Relaxed point defects in Rb2NaInAs2 (Ibam)

Each is one defect in a periodic cell, named by the atoms that it adds and removes. Nearby atoms may have rearranged, and its site needn't be the most stable one. Unless it was free, the lattice is the bulk crystal's, which may come from another functional.

As in place of one In atom (As17In7Na8Rb16, charge +1, atomic moments summing to 0.5 μB), relaxed in r2SCAN+rVV10:
48
Lattice="6.8474 0 -6.8164 -6.8474 0 -6.8164 0 15.7268 0" pbc="T T T"
As -0.004 0.001 -11.936
Na -0.001 7.864 -11.93
As -1.439 1.433 -10.311
As 1.432 14.294 -10.313
Rb 1.836 2.778 -10.218
Rb -1.584 5.129 -10.235
As 1.924 6.355 -10.224
As -1.925 9.374 -10.225
Rb 1.582 10.599 -10.234
Rb -1.841 12.95 -10.218
In -0.003 0.001 -8.498
Na 3.417 0.03 -8.531
In -3.424 7.86 -8.522
Na -0.001 7.864 -8.522
In 3.423 7.869 -8.522
Na -3.43 15.695 -8.53
As 1.491 1.509 -6.83
Rb -1.82 2.789 -6.776
Rb 5.005 2.776 -6.837
Rb -5.264 5.13 -6.807
Rb 1.595 5.149 -6.829
As -1.93 6.348 -6.818
As 4.92 6.353 -6.817
As -4.922 9.375 -6.816
As 1.928 9.381 -6.818
Rb -1.596 10.577 -6.829
Rb 5.262 10.598 -6.808
Rb 1.815 12.94 -6.776
Rb -5.011 12.952 -6.836
As -1.499 14.22 -6.831
As -5.412 1.433 -6.742
As 5.404 14.296 -6.742
Na -3.394 0.002 -5.116
In -0.004 0.001 -5.119
Na 3.387 0.002 -5.115
In -3.428 7.864 -5.112
Na -0.001 7.864 -5.115
In 3.427 7.865 -5.112
Rb 1.814 2.79 -3.456
Rb -1.818 12.939 -3.457
As -1.496 1.511 -3.405
Rb -1.597 5.153 -3.397
As 1.927 6.35 -3.409
As -1.928 9.379 -3.409
Rb 1.595 10.575 -3.397
As 1.488 14.218 -3.407
In -0.004 0.001 -1.737
Na -0.001 7.864 -1.701

Rb in place of one As atom (As15In8Na8Rb17, charge +2), relaxed in r2SCAN+rVV10:
48
Lattice="6.8474 0 -6.8164 -6.8474 0 -6.8164 0 15.7268 0" pbc="T T T"
In -0.101 15.567 -12.089
Na -0.042 7.933 -11.862
As -1.437 1.524 -10.337
Rb -1.821 12.81 -10.271
As 1.433 14.205 -10.305
Rb -1.601 5.156 -10.237
As 1.91 6.346 -10.235
As -1.943 9.36 -10.215
Rb 1.596 10.578 -10.218
Rb 1.865 2.836 -9.876
Na -3.28 15.523 -8.777
In 0.008 15.712 -8.589
In -3.402 7.863 -8.534
Na -0.031 7.851 -8.518
In 3.404 7.857 -8.53
Na 3.405 15.596 -8.495
Rb -4.858 2.436 -6.879
As 1.54 1.39 -6.822
Rb 4.8 2.777 -6.819
Rb -1.399 2.853 -6.815
Rb 1.582 5.271 -6.822
Rb -5.41 5.672 -6.809
As -1.97 6.286 -6.815
As 4.908 6.368 -6.815
As -4.926 9.317 -6.815
As 1.892 9.328 -6.815
Rb 5.235 10.488 -6.817
Rb -1.62 10.618 -6.816
Rb -5.051 12.833 -6.815
Rb 1.721 12.886 -6.82
As 5.18 13.952 -6.819
As -1.55 14.351 -6.817
Na -0.031 7.849 -5.113
In -3.4 7.866 -5.096
In 3.402 7.855 -5.1
Na 3.411 15.593 -5.149
In 0.012 15.712 -5.052
Na -3.291 15.531 -4.869
Rb 1.875 2.848 -3.79
Rb -1.603 5.158 -3.392
As 1.909 6.342 -3.395
As -1.941 9.361 -3.415
Rb 1.595 10.577 -3.414
Rb -1.831 12.811 -3.372
As -1.427 1.524 -3.298
As 1.438 14.202 -3.335
Na -0.04 7.929 -1.768
In -0.109 15.553 -1.556

Rb in place of one As atom (As15In8Na8Rb17, charge +4), relaxed in r2SCAN+rVV10:
48
Lattice="6.8474 0 -6.8164 -6.8474 0 -6.8164 0 15.7268 0" pbc="T T T"
Na -0.032 7.911 -11.907
In -0.229 15.295 -11.735
As -1.327 1.548 -10.421
Rb -1.572 5.225 -10.229
As 1.908 6.375 -10.236
As -1.927 9.329 -10.231
Rb 1.571 10.5 -10.232
As 1.552 14.195 -10.232
Rb -1.89 12.671 -10.046
Rb 1.943 2.96 -9.886
Na -3.196 15.608 -8.812
In 0.076 0.052 -8.531
In -3.408 7.877 -8.536
Na -0.021 7.862 -8.522
In 3.412 7.857 -8.524
Na 3.422 15.677 -8.439
Rb -5.622 2.179 -6.882
As 1.537 1.508 -6.825
Rb -1.553 2.917 -6.818
Rb 4.64 2.983 -6.817
Rb 1.513 5.345 -6.82
Rb -5.329 5.593 -6.807
As -1.951 6.349 -6.813
As 4.916 6.377 -6.814
As -4.915 9.328 -6.813
As 1.907 9.332 -6.813
Rb -1.577 10.505 -6.817
Rb 5.257 10.482 -6.818
Rb -4.971 12.777 -6.818
Rb 1.771 12.826 -6.821
As 5.338 14.024 -6.814
As -1.525 14.412 -6.821
Na 3.421 15.679 -5.2
In 0.081 0.054 -5.114
In -3.406 7.879 -5.09
Na -0.02 7.861 -5.106
In 3.411 7.855 -5.104
Na -3.187 15.626 -4.829
Rb 1.956 2.971 -3.784
Rb -1.902 12.66 -3.615
Rb -1.576 5.225 -3.4
As 1.906 6.373 -3.389
As -1.922 9.329 -3.395
Rb 1.567 10.502 -3.397
As 1.548 14.186 -3.415
As -1.311 1.547 -3.209
In -0.246 15.263 -1.917
Na -0.03 7.907 -1.718

Rb in place of one As atom (As15In8Na8Rb17, charge +1, atomic moments summing to 0.4 μB), relaxed in r2SCAN+rVV10:
48
Lattice="6.8474 0 -6.8164 -6.8474 0 -6.8164 0 15.7268 0" pbc="T T T"
In -0.028 15.611 -12.208
Na -0.02 7.922 -11.809
As -1.462 1.47 -10.407
As 1.462 14.231 -10.375
Rb -1.815 12.88 -10.26
Rb -1.541 5.121 -10.151
As -1.928 9.367 -10.169
Rb 1.625 10.607 -10.152
Rb 1.856 2.744 -10.086
As 1.962 6.404 -10.142
Na -3.34 15.638 -8.633
Na 3.399 15.558 -8.556
In -0.026 15.668 -8.637
In -3.372 7.87 -8.472
Na 0.013 7.91 -8.463
In 3.46 7.866 -8.443
Rb -5.644 2.685 -7.689
As 1.492 1.354 -6.893
Rb 1.553 5.257 -6.86
Rb 4.689 2.709 -6.832
Rb -1.552 2.835 -6.798
As -1.879 6.383 -6.751
Rb 5.276 10.483 -6.76
Rb -1.575 10.615 -6.786
Rb -5.009 12.837 -6.786
Rb 1.712 12.882 -6.822
As 5.08 13.846 -6.814
As -1.515 14.272 -6.813
As 4.946 6.312 -6.742
As -4.893 9.32 -6.743
As 1.944 9.323 -6.731
Rb -5.23 5.636 -6.586
Na -3.378 0.091 -5.087
Na 3.412 15.538 -5.146
In 0.013 15.69 -5.055
In 3.431 7.818 -5.032
In -3.33 7.921 -5.013
Na 0.034 7.855 -5.029
Rb 2.034 2.883 -4.056
Rb -1.909 12.867 -3.47
Rb -1.617 5.104 -3.379
As 1.946 6.298 -3.305
As -1.874 9.379 -3.319
Rb 1.615 10.594 -3.348
As 1.467 14.178 -3.324
As -1.308 1.488 -3.206
Na 0.007 7.854 -1.668
In -0.176 15.351 -1.529

Rb in place of one As atom (As15In8Na8Rb17, charge +3, atomic moments summing to 0.5 μB), relaxed in r2SCAN+rVV10:
48
Lattice="6.8474 0 -6.8164 -6.8474 0 -6.8164 0 15.7268 0" pbc="T T T"
In -0.128 15.428 -11.965
Na -0.03 7.928 -11.869
As -1.372 1.514 -10.402
As 1.49 14.183 -10.274
Rb -1.574 5.185 -10.226
As 1.924 6.358 -10.234
As -1.925 9.356 -10.227
Rb 1.596 10.534 -10.222
Rb -1.839 12.766 -10.177
Rb 1.91 2.885 -9.878
Na -3.275 15.595 -8.751
In 0.033 15.724 -8.574
In -3.383 7.879 -8.539
Na -0.016 7.861 -8.519
In 3.422 7.85 -8.524
Na 3.414 15.604 -8.478
Rb -5.46 2.514 -6.939
As 1.519 1.424 -6.826
Rb -1.527 2.851 -6.819
Rb 4.663 2.865 -6.816
Rb 1.542 5.307 -6.823
Rb -5.347 5.734 -6.798
As -1.945 6.319 -6.812
As 4.928 6.356 -6.812
As -4.908 9.321 -6.812
As 1.912 9.324 -6.811
Rb 5.26 10.464 -6.816
Rb -1.587 10.568 -6.818
Rb -4.978 12.783 -6.814
Rb 1.741 12.849 -6.819
As 5.232 13.942 -6.81
As -1.542 14.369 -6.816
Na 3.42 15.607 -5.158
In 0.039 0 -5.067
In 3.418 7.845 -5.101
In -3.379 7.883 -5.086
Na -0.013 7.856 -5.105
Na -3.279 15.61 -4.885
Rb 1.93 2.904 -3.814
Rb -1.857 12.757 -3.479
Rb -1.578 5.185 -3.402
As 1.922 6.349 -3.386
As -1.919 9.356 -3.399
Rb 1.596 10.535 -3.404
As 1.494 14.18 -3.364
As -1.346 1.516 -3.219
Na -0.027 7.922 -1.753
In -0.161 15.377 -1.69

Rb in place of one As atom (As15In8Na8Rb17, charge -1, atomic moments summing to 0.5 μB), relaxed in r2SCAN+rVV10:
48
Lattice="6.8474 0 -6.8164 -6.8474 0 -6.8164 0 15.7268 0" pbc="T T T"
In 0.169 0.113 -11.936
Na -0.058 7.95 -11.879
Rb -1.636 5.083 -10.281
Rb -1.801 12.941 -10.333
As 1.904 6.388 -10.212
As -1.942 9.412 -10.21
Rb 1.586 10.604 -10.216
As 1.461 14.021 -10.087
As -1.676 1.552 -10.013
Rb 1.762 2.744 -9.987
Na -3.453 15.433 -8.738
In -3.417 7.894 -8.54
Na -0.031 7.876 -8.511
In 3.394 7.912 -8.518
In -0.058 15.647 -8.544
Na 3.475 15.615 -8.519
As 1.588 1.349 -6.822
Rb -4.355 2.313 -6.829
Rb 5.057 2.579 -6.821
Rb -1.185 2.97 -6.821
Rb 1.697 5.171 -6.817
Rb -5.42 5.6 -6.815
As -1.96 6.356 -6.816
As 4.894 6.421 -6.816
As -4.942 9.361 -6.816
As 1.875 9.393 -6.816
Rb -1.619 10.674 -6.817
Rb 5.192 10.667 -6.818
Rb -5.105 12.944 -6.821
Rb 1.796 12.95 -6.822
As -1.636 14.194 -6.822
As 5.399 14.215 -6.823
In -3.416 7.895 -5.092
Na -0.03 7.874 -5.121
In 3.393 7.911 -5.114
In -0.057 15.645 -5.1
Na 3.476 15.611 -5.123
Na -3.453 15.441 -4.908
Rb 1.762 2.744 -3.66
As -1.673 1.552 -3.63
As 1.46 14.018 -3.559
Rb -1.636 5.083 -3.353
As 1.903 6.386 -3.42
As -1.941 9.412 -3.422
Rb 1.586 10.604 -3.417
Rb -1.803 12.944 -3.31
Na -0.058 7.949 -1.754
In 0.17 0.111 -1.711

Rb in place of one In atom (As16In7Na8Rb17, charge -2), relaxed in r2SCAN+rVV10:
48
Lattice="6.8474 0 -6.8164 -6.8474 0 -6.8164 0 15.7268 0" pbc="T T T"
Rb -0.008 -0.001 -11.932
Na 0 7.863 -11.931
Rb 1.763 2.697 -10.243
Rb -1.626 5.126 -10.19
As 1.928 6.351 -10.231
As -1.928 9.376 -10.23
Rb 1.624 10.607 -10.188
Rb -1.768 13.03 -10.238
As -1.64 1.776 -9.93
As 1.633 13.956 -9.936
In -0.004 0.002 -8.565
Na -3.434 0.073 -8.531
In 3.424 7.845 -8.521
In -3.425 7.883 -8.521
Na 0 7.864 -8.526
Na 3.424 15.655 -8.53
As -5.216 1.771 -7.117
As 5.207 13.953 -7.119
Rb -5.222 5.127 -6.853
Rb 5.221 10.606 -6.852
As 1.517 1.513 -6.816
Rb 5.076 2.699 -6.81
Rb 1.58 5.059 -6.821
As 4.918 6.348 -6.813
As -1.915 6.384 -6.817
As 1.914 9.344 -6.816
As -4.92 9.381 -6.812
Rb -1.583 10.668 -6.82
Rb -5.087 13.031 -6.805
As -1.523 14.216 -6.816
Rb -1.879 2.751 -6.716
Rb 1.874 12.977 -6.72
In -0.003 0.001 -5.12
Na 3.464 0.001 -5.115
In -3.415 7.863 -5.114
Na 0 7.864 -5.114
In 3.414 7.864 -5.113
Na -3.471 15.725 -5.113
Rb 1.873 2.754 -3.517
Rb -1.878 12.975 -3.516
As -1.516 1.515 -3.422
Rb -1.58 5.061 -3.409
As 1.913 6.386 -3.41
As -1.915 9.342 -3.41
Rb 1.579 10.668 -3.407
As 1.512 14.212 -3.424
Na -0.001 7.864 -1.699
In -0.003 15.725 -1.672

Rb in place of one In atom (As16In7Na8Rb17, charge -1, atomic moments summing to 0.5 μB), relaxed in r2SCAN+rVV10:
48
Lattice="6.8474 0 -6.8164 -6.8474 0 -6.8164 0 15.7268 0" pbc="T T T"
Rb -0.006 0.003 -11.932
Na 0 7.863 -11.931
Rb 1.782 2.745 -10.211
Rb -1.626 5.148 -10.187
As 1.926 6.346 -10.233
As -1.926 9.382 -10.233
Rb 1.626 10.58 -10.186
Rb -1.788 12.983 -10.21
As -1.65 1.736 -9.92
As 1.642 13.995 -9.922
Na -3.432 0 -8.529
In -0.004 0.002 -8.518
Na 3.421 0.001 -8.526
In 3.424 7.843 -8.522
In -3.425 7.885 -8.523
Na 0 7.864 -8.526
As -5.205 1.734 -7.128
As 5.198 13.993 -7.129
Rb -5.223 5.147 -6.857
Rb 5.222 10.58 -6.856
As 1.509 1.526 -6.807
Rb 5.06 2.746 -6.839
Rb 1.577 5.098 -6.816
As 4.92 6.344 -6.812
As -1.918 6.385 -6.819
As 1.918 9.343 -6.819
As -4.921 9.384 -6.812
Rb -1.579 10.629 -6.815
Rb -5.066 12.986 -6.838
As -1.518 14.205 -6.808
Rb -1.848 2.794 -6.7
Rb 1.843 12.936 -6.701
Na -3.443 -0.001 -5.115
In -0.004 0.001 -5.119
Na 3.43 0.002 -5.117
In -3.417 7.864 -5.114
Na 0 7.864 -5.115
In 3.417 7.864 -5.114
Rb 1.843 2.794 -3.533
Rb -1.849 12.934 -3.534
As -1.514 1.525 -3.428
Rb -1.576 5.099 -3.414
As 1.916 6.386 -3.409
As -1.917 9.342 -3.409
Rb 1.575 10.629 -3.413
As 1.506 14.201 -3.429
In -0.004 0 -1.716
Na -0.001 7.864 -1.7

Na in place of one As atom (As15In8Na9Rb16, charge +2), relaxed in r2SCAN+rVV10:
48
Lattice="6.8474 0 -6.8164 -6.8474 0 -6.8164 0 15.7268 0" pbc="T T T"
Na -0.014 7.894 -11.907
In -0.12 15.556 -11.922
As -1.438 1.542 -10.321
As 1.472 14.212 -10.258
Rb -1.589 5.189 -10.229
As 1.926 6.366 -10.232
As -1.921 9.367 -10.223
Rb 1.589 10.556 -10.226
Rb -1.849 12.811 -10.195
Rb 1.868 2.872 -9.972
Na -3.308 15.621 -8.706
In 0.02 0.024 -8.545
In -3.407 7.877 -8.531
Na -0.003 7.87 -8.526
In 3.425 7.869 -8.524
Na 3.406 15.67 -8.493
As 1.522 1.483 -6.822
Na -5.311 1.841 -6.839
Rb 4.827 2.834 -6.822
Rb -1.585 2.871 -6.819
Rb 1.574 5.253 -6.818
Rb -5.292 5.408 -6.816
As -1.927 6.356 -6.817
As 4.924 6.367 -6.815
As -4.917 9.344 -6.816
As 1.92 9.359 -6.816
Rb 5.263 10.526 -6.815
Rb -1.591 10.58 -6.816
Rb -5.021 12.858 -6.82
Rb 1.768 12.897 -6.822
As 5.286 14.073 -6.821
As -1.513 14.316 -6.822
Na 3.406 15.671 -5.151
In 0.02 0.023 -5.099
In -3.406 7.877 -5.102
Na -0.003 7.869 -5.106
In 3.425 7.868 -5.107
Na -3.309 15.627 -4.942
Rb 1.868 2.877 -3.677
Rb -1.587 5.187 -3.404
As 1.924 6.367 -3.4
As -1.922 9.366 -3.409
Rb 1.59 10.554 -3.408
Rb -1.85 12.814 -3.444
As 1.471 14.209 -3.387
As -1.437 1.542 -3.322
Na -0.014 7.894 -1.724
In -0.121 15.552 -1.723

Na in place of one As atom (As15In8Na9Rb16, charge -2), relaxed in r2SCAN+rVV10:
48
Lattice="6.8474 0 -6.8164 -6.8474 0 -6.8164 0 15.7268 0" pbc="T T T"
In 0.159 0.025 -11.936
Na -0.017 7.899 -11.912
Rb -1.829 12.986 -10.285
Rb -1.638 5.056 -10.22
As 1.941 6.408 -10.209
As -1.9 9.418 -10.23
Rb 1.613 10.602 -10.231
As -1.613 1.505 -10.143
As 1.495 14.008 -10.07
Rb 1.797 2.745 -10.044
Na -3.487 15.621 -8.67
In -0.044 15.67 -8.556
In -3.375 7.913 -8.543
Na 0.03 7.924 -8.522
In 3.427 7.902 -8.506
Na 3.453 15.617 -8.502
As 1.517 1.427 -6.822
Na -5.139 1.999 -6.83
Rb 5.074 2.575 -6.82
Rb -1.588 2.871 -6.82
Rb 1.639 5.135 -6.817
Rb -5.24 5.469 -6.816
As 4.919 6.375 -6.816
As -1.849 6.471 -6.816
As -4.907 9.374 -6.816
As 1.932 9.42 -6.816
Rb -1.584 10.679 -6.816
Rb 5.229 10.665 -6.818
Rb 1.776 12.94 -6.821
Rb -5.088 12.995 -6.821
As 5.347 14.146 -6.823
As -1.627 14.227 -6.822
In -3.375 7.914 -5.089
Na 0.03 7.924 -5.11
In 3.426 7.901 -5.126
Na 3.451 15.615 -5.147
In -0.043 15.668 -5.088
Na -3.488 15.623 -4.978
Rb 1.798 2.748 -3.598
As 1.496 14.006 -3.575
As -1.611 1.505 -3.501
Rb -1.635 5.058 -3.413
As 1.94 6.408 -3.423
As -1.9 9.418 -3.402
Rb 1.612 10.602 -3.403
Rb -1.829 12.986 -3.357
In 0.158 0.021 -1.709
Na -0.017 7.9 -1.72

In in place of one As atom (As15In9Na8Rb16, charge -2), relaxed in r2SCAN+rVV10:
48
Lattice="6.8474 0 -6.8164 -6.8474 0 -6.8164 0 15.7268 0" pbc="T T T"
In 0.062 0.09 -11.976
Na -0.01 7.866 -11.919
Rb -1.827 13.022 -10.275
As -1.568 1.46 -10.157
Rb 1.801 2.706 -10.166
Rb -1.603 5.022 -10.232
As 1.938 6.379 -10.212
As -1.908 9.393 -10.23
Rb 1.61 10.63 -10.227
As 1.486 14.105 -10.163
In -3.404 7.894 -8.534
Na 0.022 7.897 -8.522
In 3.428 7.882 -8.512
Na -3.446 15.68 -8.543
In -0.032 15.663 -8.533
Na 3.434 15.66 -8.531
As 1.498 1.453 -6.823
In -5.244 1.808 -6.824
Rb 4.945 2.684 -6.821
Rb -1.723 2.782 -6.822
Rb 1.599 5.084 -6.818
Rb -5.239 5.309 -6.817
As -1.884 6.429 -6.816
As 4.91 6.361 -6.816
As -4.927 9.373 -6.816
As 1.932 9.399 -6.816
Rb -1.595 10.637 -6.817
Rb 5.243 10.648 -6.816
Rb -5.061 13.042 -6.822
Rb 1.827 12.968 -6.823
As -1.528 14.129 -6.822
As 5.324 14.163 -6.823
In -3.404 7.894 -5.098
Na 0.022 7.896 -5.109
In 3.427 7.882 -5.12
Na -3.447 15.681 -5.104
In -0.033 15.663 -5.113
Na 3.431 15.658 -5.117
As -1.567 1.461 -3.49
Rb 1.801 2.706 -3.477
As 1.486 14.104 -3.483
Rb -1.602 5.022 -3.401
As 1.938 6.379 -3.42
As -1.908 9.392 -3.402
Rb 1.611 10.63 -3.406
Rb -1.827 13.023 -3.368
In 0.062 0.091 -1.671
Na -0.009 7.866 -1.712

In in place of one Rb atom (As16In9Na8Rb15, charge +2), loosely relaxed in r2SCAN+rVV10:
48
Lattice="6.8474 0 -6.8164 -6.8474 0 -6.8164 0 15.7268 0" pbc="T T T"
In -0.147 0.037 -12.085
Na 0.109 7.762 -11.825
As -1.637 1.505 -10.413
Rb 1.671 2.813 -10.419
Rb -1.914 12.972 -10.298
As 1.389 14.338 -10.347
Rb 1.662 10.546 -10.172
Rb -1.522 4.986 -10.077
As 2.031 6.292 -10.117
As -1.814 9.297 -10.081
Na 3.268 0.179 -8.771
In -0.24 0.061 -8.665
Na -3.48 0.143 -8.597
In -3.383 7.826 -8.494
Na 0.099 7.735 -8.431
In 3.518 7.845 -8.425
As 5.132 14.373 -7.067
As -5.543 1.551 -7.006
Rb 1.725 12.934 -6.978
As 1.036 1.772 -6.88
Rb 4.916 2.816 -6.86
Rb -5.083 12.951 -6.865
As -1.615 14.183 -6.949
Rb -5.09 5.015 -6.764
Rb 1.853 5.169 -6.789
Rb 5.3 10.58 -6.771
As 5.043 6.371 -6.699
As -4.731 9.245 -6.697
As 1.992 9.306 -6.718
Rb -1.508 10.603 -6.747
As -1.678 5.903 -6.613
In -1.2 3.191 -6.065
Na -3.53 0.152 -5.378
Na 3.256 0.061 -5.215
In -0.194 15.665 -5.237
In -3.307 7.695 -4.984
Na 0.128 7.731 -4.996
In 3.538 7.818 -5.014
As -1.658 1.772 -3.788
As 1.384 14.236 -3.57
Rb -1.956 12.899 -3.523
Rb 1.835 2.812 -3.413
As -1.814 9.27 -3.37
Rb 1.638 10.584 -3.4
As 2.044 6.302 -3.302
Rb -1.494 5.173 -3.05
In -0.008 15.698 -1.834
Na 0.116 7.832 -1.583

In in place of one Rb atom (As16In9Na8Rb15, charge +1, atomic moments summing to 0.5 μB), relaxed in r2SCAN+rVV10:
48
Lattice="6.8474 0 -6.8164 -6.8474 0 -6.8164 0 15.7268 0" pbc="T T T"
In -0.108 0.008 -12.029
Na 0.064 7.783 -11.888
Rb 1.76 2.789 -10.37
As -1.561 1.513 -10.321
Rb -1.898 12.975 -10.272
As 1.431 14.264 -10.318
As 1.993 6.335 -10.176
As -1.859 9.353 -10.165
Rb 1.625 10.595 -10.201
Rb -1.557 5.025 -10.029
Na 3.308 0.092 -8.669
In -0.131 0.004 -8.627
Na -3.448 0.157 -8.528
In 3.492 7.835 -8.462
In -3.38 7.869 -8.479
Na 0.085 7.868 -8.496
As 5.196 14.302 -6.96
As -5.521 1.528 -6.928
As 1.269 1.594 -6.855
Rb 1.785 12.931 -6.92
Rb -5.085 12.987 -6.869
As -1.569 14.192 -6.902
Rb 4.94 2.811 -6.85
Rb -5.018 5.009 -6.787
Rb 1.632 5.154 -6.791
As 4.978 6.323 -6.76
As 1.99 9.346 -6.758
As -4.852 9.367 -6.76
Rb -1.549 10.612 -6.781
Rb 5.302 10.598 -6.776
As -1.81 6.381 -6.738
In -1.372 2.656 -6.354
Na -3.5 0.076 -5.279
Na 3.329 0.043 -5.151
In -0.067 15.593 -5.172
In 3.507 7.822 -5.052
In -3.384 7.863 -5.039
Na 0.092 7.874 -5.016
As -1.563 1.587 -3.615
Rb -1.917 12.931 -3.469
As 1.462 14.203 -3.468
Rb 1.816 2.796 -3.408
Rb -1.547 5.138 -3.359
As -1.867 9.351 -3.357
Rb 1.635 10.583 -3.378
As 1.997 6.343 -3.339
In -0.052 15.722 -1.805
Na 0.063 7.818 -1.618

One Rb vacancy (As32In16Na16Rb31, charge -1), relaxed in r2SCAN+rVV10:
95
Lattice="13.6949 0 0 6.8474 0 -13.6328 0 15.7268 0" pbc="T T T"
Rb 8.616 5.031 -13.631
Rb 15.144 5.058 -13.631
In 13.675 0.091 -11.956
Na 10.346 0.183 -12.009
In 6.841 0.009 -11.936
Na 17.124 0.002 -11.926
Na 6.846 7.85 -11.949
In 10.265 7.927 -11.931
Na 13.694 7.924 -11.919
In 17.1 7.864 -11.938
Rb 12.082 5.031 -10.416
Rb 11.865 13.039 -10.254
As 5.353 1.532 -10.218
As 12.239 1.514 -10.158
Rb 8.703 2.742 -10.249
Rb 15.527 2.752 -10.227
Rb 5.248 5.116 -10.239
As 8.78 6.363 -10.236
As 15.608 6.354 -10.231
As 11.757 9.43 -10.207
As 18.611 9.375 -10.232
Rb 8.435 10.644 -10.221
Rb 15.294 10.642 -10.218
Rb 18.732 12.988 -10.239
As 8.377 14.25 -10.247
As 15.195 14.232 -10.235
In 6.868 0.006 -8.534
Na 10.301 0.003 -8.528
Na 6.845 7.87 -8.526
In 10.281 7.865 -8.53
Na 13.68 7.857 -8.532
In 17.11 7.871 -8.522
In 13.717 15.719 -8.508
Na 17.132 15.724 -8.528
As 8.374 1.518 -6.837
As 15.222 1.517 -6.8
Rb 5.039 2.76 -6.807
Rb 11.884 2.759 -6.825
Rb 8.438 5.119 -6.813
Rb 15.287 5.118 -6.817
As 4.917 6.352 -6.815
As 11.764 6.353 -6.818
As 8.77 9.38 -6.815
As 15.619 9.381 -6.813
Rb 5.252 10.626 -6.812
Rb 12.1 10.625 -6.82
Rb 8.7 12.985 -6.824
Rb 15.547 12.986 -6.817
As 5.375 14.193 -6.843
As 12.221 14.194 -6.795
Na 3.454 -0.001 -5.112
Na 10.283 -0.001 -5.11
In 13.714 0.005 -5.104
In 3.436 7.865 -5.1
Na 6.832 7.858 -5.096
In 10.263 7.871 -5.109
Na 13.696 7.87 -5.105
In 6.869 15.718 -5.13
As 5.391 1.51 -3.477
As 12.2 1.531 -3.418
Rb 1.853 2.742 -3.391
Rb 8.68 2.751 -3.409
Rb 12.095 5.115 -3.396
As 1.934 6.362 -3.395
As 8.76 6.354 -3.4
As 4.91 9.431 -3.424
As 11.764 9.375 -3.401
Rb 8.447 10.642 -3.409
Rb 15.283 10.645 -3.407
Rb 5.017 13.039 -3.381
Rb 11.884 12.988 -3.397
As 8.347 14.233 -3.404
As 15.224 14.248 -3.393
Rb 5.233 5.029 -3.218
Na 10.276 0.002 -1.709
In 13.689 0.008 -1.701
In 6.829 0.09 -1.679
Na 13.696 7.847 -1.686
In 3.417 7.926 -1.7
Na 6.845 7.923 -1.712
In 10.252 7.864 -1.694
Na 3.498 0.178 -1.635
As 1.427 1.536 -0.003
As 8.387 1.52 -0.001
Rb 11.843 2.772 0
As 11.739 6.338 0
As 4.925 6.47 0.001
As 1.9 9.431 0.001
As 8.783 9.417 0.001
Rb 5.247 10.632 0
Rb 12.1 10.63 -0.001
Rb 1.875 13.042 -0.003
Rb 8.667 13.028 -0.003
As 5.367 14.23 -0.001
As 12.203 14.194 -0.002

One Na vacancy (As32In16Na15Rb32, charge -1), relaxed in r2SCAN+rVV10:
95
Lattice="13.6949 0 0 6.8474 0 -13.6328 0 15.7268 0" pbc="T T T"
Rb 18.68 2.74 -13.631
Rb 15.266 5.09 -13.631
As 11.76 6.33 -13.63
As 8.781 9.396 -13.629
Rb 11.742 2.575 -13.512
Rb 8.798 13.15 -13.517
In 13.655 0.001 -11.934
Na 17.122 0.001 -11.932
Na 6.85 7.861 -11.93
In 10.271 7.863 -11.931
Na 13.688 7.867 -11.929
In 17.118 7.863 -11.931
In 6.885 15.725 -11.934
Rb 8.797 2.575 -10.355
Rb 11.744 13.152 -10.35
As 5.356 1.516 -10.228
As 12.27 1.532 -10.184
Rb 15.557 2.741 -10.235
Rb 5.275 5.089 -10.23
Rb 12.114 5.098 -10.228
As 8.782 6.328 -10.232
As 15.621 6.348 -10.226
As 11.758 9.398 -10.233
As 18.613 9.378 -10.227
Rb 8.426 10.628 -10.223
Rb 15.266 10.638 -10.227
Rb 18.678 12.985 -10.233
As 8.27 14.195 -10.186
As 15.187 14.211 -10.23
Na 10.267 0.001 -8.631
In 13.722 0.017 -8.517
Na 17.115 0.001 -8.52
Na 6.847 7.851 -8.527
In 10.27 7.863 -8.531
Na 13.692 7.876 -8.525
In 17.117 7.864 -8.522
In 6.818 15.708 -8.516
As 8.338 1.508 -6.834
As 15.219 1.522 -6.787
Rb 5.022 2.739 -6.819
Rb 11.861 2.731 -6.836
Rb 8.45 5.078 -6.847
Rb 15.286 5.101 -6.818
As 4.915 6.341 -6.817
As 11.772 6.351 -6.824
As 8.77 9.375 -6.823
As 15.626 9.385 -6.814
Rb 5.254 10.625 -6.818
Rb 12.09 10.648 -6.849
Rb 8.677 12.996 -6.838
Rb 15.518 12.988 -6.822
As 5.32 14.203 -6.787
As 12.201 14.219 -6.834
Na 10.272 0 -5.154
In 6.846 0.001 -5.118
In 13.693 0 -5.118
In 3.424 7.863 -5.108
Na 6.851 7.851 -5.113
In 10.272 7.863 -5.121
Na 13.696 7.875 -5.111
Na 3.423 15.725 -5.082
As 5.356 1.509 -3.401
As 12.17 1.522 -3.446
Rb 1.831 2.731 -3.399
Rb 8.67 2.738 -3.414
Rb 5.244 5.077 -3.383
Rb 12.104 5.099 -3.412
As 1.923 6.349 -3.405
As 8.781 6.339 -3.413
As 4.925 9.376 -3.406
As 11.761 9.387 -3.413
Rb 8.438 10.627 -3.409
Rb 15.297 10.649 -3.379
Rb 5.017 12.996 -3.397
Rb 11.869 12.989 -3.414
As 8.371 14.204 -3.448
As 15.185 14.216 -3.403
Na 10.27 0.001 -1.718
In 13.667 0.016 -1.718
In 3.422 7.863 -1.698
Na 6.847 7.85 -1.707
In 10.27 7.863 -1.707
Na 13.692 7.875 -1.706
In 6.875 15.71 -1.718
Na 3.424 0 -1.61
As 1.425 1.529 -0.05
As 8.341 1.516 -0.005
Rb 1.581 5.099 -0.003
As 11.765 6.347 -0.003
As 8.775 9.378 -0.002
Rb 5.265 10.628 -0.005
Rb 12.122 10.636 -0.001
Rb 8.709 12.987 -0.001
As 5.42 14.198 -0.049
As 12.2 14.21 -0.006
